Relaxed crystal structures

Y3Co4 (Immm), relaxed in r2SCAN:
{"group": "Immm", "cell": {"a": 3.909, "b": 4.116, "c": 16.826}, "sites": [["Y", "2a", 0, 0, 0], ["Y", "4j", 0.5, 0, 0.1865], ["Co", "4i", 0, 0, 0.4327], ["Co", "4j", 0.5, 0, 0.3679]]}
